Relaxed structures from a DFT study of a Si dangling bond (backed by three Si) near the interface of Al2O3 on Si(001)

They can include metastable forms and reference structures, such as a clean host or a free molecule. Learned potentials proposed many of the starting structures, and made any amorphous part.

A reaction's end (Al54FH3O93Si104), relaxed in HSE06:
255
Lattice="10.8885 0 0 0 10.8885 0 0.0498 0.3116 31.9149" pbc="T T T"
O 1.421 4.223 0.092
O 4.012 7.095 0.136
Si 0.218 5.286 0.545
Si 5.083 5.921 0.538
Si 5.971 10.444 0.517
Si 8.363 2.582 0.553
Si 10.688 0.46 0.68
Si 2.54 3.176 0.727
Si 3.016 8.25 0.737
Si 7.695 8.776 0.68
Si 6.853 1.346 1.847
Si 1.365 6.953 1.826
Si 9.543 4.166 1.893
Si 6.785 6.966 1.857
Si 9.492 9.7 1.882
Si 1.41 1.549 1.991
Si 4.094 4.338 1.991
Si 4.285 9.683 2.014
Si 5.506 2.843 3.163
Si 8.189 5.59 3.18
Si 0.022 8.316 3.183
Si 8.191 0.135 3.346
Si 2.824 0.157 3.255
Si 10.877 2.861 3.34
Si 2.699 5.657 3.322
Si 5.53 8.279 3.38
Si 4.147 1.542 4.609
Si 6.845 4.216 4.559
Si 9.546 6.961 4.571
Si 1.406 9.671 4.565
Si 9.551 1.498 4.69
Si 1.373 4.249 4.655
Si 4.098 6.96 4.679
Si 6.872 9.647 4.714
Si 0.061 0.127 5.971
Si 5.483 0.163 5.995
Si 2.763 2.879 5.975
Si 8.184 2.889 5.988
Si 0.013 5.618 5.979
Si 5.484 5.564 5.956
Si 2.742 8.337 5.989
Si 8.237 8.287 6.02
Si 1.406 1.501 7.336
Si 4.126 4.23 7.331
Si 9.554 4.246 7.343
Si 6.84 6.924 7.341
Si 1.393 6.967 7.347
Si 4.108 9.687 7.348
Si 9.601 9.67 7.347
Si 6.843 1.521 7.362
Si 2.751 0.144 8.711
Si 8.233 0.148 8.693
Si 0.031 2.865 8.687
Si 5.473 2.887 8.702
Si 2.774 5.595 8.684
Si 8.205 5.592 8.715
Si 0.053 8.329 8.715
Si 5.48 8.309 8.688
Si 4.118 1.512 10.038
Si 1.402 4.231 10.03
Si 6.866 9.668 10.038
Si 9.571 1.508 10.088
Si 6.846 4.231 10.069
Si 4.134 6.943 10.068
Si 9.565 6.982 10.052
Si 1.395 9.678 10.096
Si 5.523 0.179 11.361
Si 2.743 2.85 11.386
Si 8.177 2.859 11.438
Si 0.046 5.615 11.366
Si 5.535 5.615 11.44
Si 2.762 8.296 11.421
Si 8.212 8.322 11.437
Si 0.031 0.143 11.475
Si 4.162 4.179 12.69
Si 9.542 4.293 12.703
Si 4.186 9.688 12.67
Si 1.405 1.521 12.811
Si 6.831 1.486 12.833
Si 1.383 6.934 12.78
Si 9.523 9.683 12.848
Si 6.905 6.967 12.852
Si 2.823 5.521 14.005
Si 10.842 2.943 14.053
Si 5.531 8.423 14.099
Si 2.862 10.995 14.057
Si 5.452 2.867 14.161
Si 8.279 5.574 14.222
Si 10.88 8.277 14.161
Si 8.152 0.15 14.268
Si 4.156 6.969 15.258
Si 1.44 4.194 15.357
Si 1.446 9.672 15.357
Si 9.5 1.659 15.514
Si 6.836 4.198 15.527
Si 4.104 1.478 15.553
Si 9.601 6.944 15.68
Si 6.771 9.687 15.709
Si 0.47 0.608 16.394
Si 2.158 2.287 16.558
Si 5.701 5.906 16.64
Si 2.677 8.135 16.61
Si 0.521 5.807 16.756
Si 7.957 2.73 17.037
Si 7.978 8.107 17.02
Si 5.602 0.438 17.084
O 1.571 7.02 17.14
O 6.856 6.917 17.273
O 6.974 1.384 17.499
H 0.161 0.319 17.823
H 4.924 5.355 17.766
O 3.591 8.709 17.795
O 2.179 2.358 18.22
O 0.444 5.046 18.205
O 8.522 8.76 18.386
O 8.284 3.349 18.466
O 5.203 0.382 18.718
Al 1.068 3.628 19.247
Al 1.614 0.856 19.282
O 1.488 10.036 19.285
Al 7.032 0.891 19.401
Al 3.732 8.265 19.453
O 8.788 0.608 19.601
O 2.504 4.668 19.603
O 5.43 7.608 19.618
O 0.348 2.053 19.683
O 5.414 4.701 19.829
Al 1.163 6.046 19.754
O 7.921 5.612 19.861
Al 8.649 9.634 19.928
O 2.246 7.476 19.997
Al 7.638 3.775 20.142
Al 6.26 6.151 20.053
O 10.693 7.202 20.095
O 6.585 2.297 20.309
O 6.912 10.166 20.303
Al 4.451 0.216 20.403
Al 0.857 8.781 20.355
O 2.906 1.058 20.493
Al 9.836 1.599 20.627
Al 3.908 4.425 20.584
O 0.282 4.674 20.574
Al 9.122 6.631 20.703
O 4.29 9.411 20.682
O 10.168 9.621 20.808
Al 6.027 8.723 20.963
O 8.079 8.106 21.081
O 9.072 3.129 21.154
O 4.142 3.03 21.633
O 6.122 6.603 21.798
O 5.237 0.731 21.914
O 10.618 0.924 22.038
O 3.418 5.491 22.015
Al 2.823 1.899 22.054
Al 5.861 2.497 22.061
O 6.939 4.052 22.053
Al 10.443 4.439 22.143
O 1.378 9.199 22.112
O 9.091 5.69 22.229
O 1.543 3.109 22.383
Al 10.647 10.029 22.517
O 6.221 9.137 22.729
Al 4.666 6.462 22.759
O 7.372 1.668 22.904
Al 8.211 8.44 22.886
Al 6.673 10.929 22.905
Al 8.334 3.117 22.962
Al 2.181 4.639 22.982
O 0.727 5.6 23.054
Al 7.232 5.572 23.099
O 10 8.298 23.182
O 2.178 0.878 23.317
O 3.991 7.962 23.255
O 8.353 10.212 23.253
O 10.08 3.163 23.428
Al 2.433 8.76 23.406
Al 0.439 1.803 23.498
Al 10.912 6.987 23.947
O 5.301 2.73 23.968
O 5.497 5.564 23.992
O 7.661 7.147 23.959
O 10.754 10.816 24.24
O 7.973 4.348 24.302
Al 4.986 9.174 24.272
O 2.995 4.145 24.446
O 5.734 10.824 24.489
O 1.475 7.832 24.572
Al 4.761 4.2 24.709
O 3.205 9.748 24.716
Al 9.141 10.475 24.836
Al 2.151 0.435 25.074
Al 5.089 1.42 25.085
O 1.057 2.05 25.282
O 10.275 6.146 25.359
Al 8.884 5.063 25.59
Al 7.407 7.68 25.649
O 5.717 8.291 25.642
O 3.456 1.562 25.672
O 8.566 9.041 25.697
Al 2.342 3.135 25.846
O 8.553 0.594 26.187
Al 2.014 8.436 26.194
O 7.735 6.097 26.441
O 1.454 10.22 26.437
O 4.516 4.34 26.484
O 5.882 2.003 26.567
O 1.861 4.878 26.617
O 9.878 4.221 26.81
O 3.483 7.431 26.753
Al 0.282 5.749 26.929
Al 3.422 5.7 27.062
Al 7.362 1.361 27.185
O 0.816 7.519 27.18
Al 5.206 8.111 27.418
Al 8.241 9.753 27.359
O 2.781 2.865 27.712
Al 4.752 2.863 27.687
O 7.261 8.284 27.659
Al 0.428 10.859 27.746
O 9.952 9.725 27.943
Al 9.68 2.978 27.993
O 7.971 2.644 28.174
Al 7.633 6.59 28.167
O 7.067 10.881 28.225
O 10.632 1.523 28.326
O 5.671 6.542 28.261
O 4.706 9.42 28.387
O 9.458 6.879 28.512
Al 10.651 8.136 28.476
O 0.517 5.229 28.688
O 4.455 1.352 28.794
Al 1.92 4.199 28.779
O 3.341 5.27 28.833
O 1.812 10.954 28.942
Al 2.727 1.547 28.95
O 5.626 3.779 28.96
Al 5.474 10.743 29.134
O 7.976 5.229 29.293
Al 5.019 5.4 29.415
Al 7.31 3.639 29.532
Al 9.826 5.413 29.621
O 9.905 3.51 29.68
O 1.662 2.72 29.852
O 0.58 8.605 29.866
Al 10.879 2.089 30.162
Al 1.406 9.957 30.381
O 5.709 10.903 30.857
O 0.409 0.46 31.038
O 5.507 5.569 31.041
F 8.14 8.7 31.072
O 7.539 3.173 31.161
O 10.295 6.002 31.178
O 2.592 9.616 31.534
H 3.378 2.847 31.556
O 9.783 1.998 31.895
